Relaxed crystal structures

LiMgBi (P63mc), relaxed in r2SCAN+rVV10:
{"group": "P6_3mc", "cell": {"a": 4.751, "c": 7.838}, "sites": [["Li", "2a", 0, 0, 0.17], ["Mg", "2b", "1/3", "2/3", 0.4233], ["Bi", "2b", "1/3", "2/3", 0.0489]]}
